Relaxed structures: Cr(110) on YAlO3(001) (orthorhombic perovskite structure)

The metal film is strained to fit the substrate, and the learned potential PET-MAD placed it. DFT then relaxed the substrate's upper half and the film's two nearest planes, with the rest of the film rigid.

The substrate's slab alone (8 Al, 24 O and 8 Y atoms), relaxed in r2SCAN+rVV10:
40
Lattice="5.3105 0 0 0 7.3621 0 0 0 28.0383" pbc="T T F"
O 4.372 0.128 5.5
O 4.373 3.552 5.5
O 2.663 5.521 6.019
Y 0.112 1.84 6.329
Y 5.104 5.521 6.279
O 2.458 1.84 6.543
Al 2.821 3.731 6.464
Al 2.821 7.311 6.464
O 1.14 3.955 7.418
O 1.14 7.088 7.418
O 3.744 3.965 8.01
O 3.743 7.078 8.011
O 5.176 1.84 8.546
Y 2.369 5.521 8.914
Y 2.899 1.84 9.026
Al 0.015 3.682 8.976
Al 0.015 7.361 8.976
O 0.138 5.521 9.398
O 1.557 0.323 10.051
O 1.557 3.358 10.051
O 4.215 0.342 10.522
O 4.215 3.339 10.522
O 2.8 5.522 11.151
Y 0.245 1.84 11.54
Al 2.671 0.001 11.582
Al 2.671 3.68 11.582
Y 5.026 5.522 11.642
O 2.513 1.841 12.019
O 1.092 3.972 12.549
O 1.091 7.072 12.549
O 3.798 3.957 13.14
O 3.798 7.087 13.14
O 5.115 1.841 14.016
Al 0.168 3.734 14.095
Al 0.168 7.309 14.096
Y 2.77 1.841 14.232
Y 2.453 5.522 14.279
O 0.006 5.522 14.544
O 1.72 0.127 15.058
O 1.72 3.554 15.058

The strained film alone (24 Cr atoms), relaxed in r2SCAN+rVV10:
24
Lattice="5.3105 0 0 0 7.3621 0 0 0 28.0383" pbc="T T F"
Cr 0.728 1.986 17.209
Cr 3.383 1.986 17.209
Cr 1.613 4.44 17.209
Cr 4.268 4.44 17.209
Cr 2.498 6.894 17.209
Cr 5.153 6.894 17.209
Cr 1.612 0.759 19.267
Cr 4.268 0.759 19.267
Cr 2.497 3.213 19.267
Cr 5.153 3.213 19.267
Cr 0.727 5.667 19.267
Cr 3.383 5.667 19.267
Cr 0.727 1.986 21.334
Cr 3.383 1.986 21.334
Cr 1.612 4.44 21.334
Cr 4.268 4.44 21.334
Cr 2.497 6.894 21.334
Cr 5.153 6.894 21.334
Cr 1.612 0.759 23.416
Cr 4.268 0.759 23.416
Cr 2.497 3.213 23.416
Cr 5.153 3.213 23.416
Cr 0.727 5.667 23.416
Cr 3.383 5.667 23.416
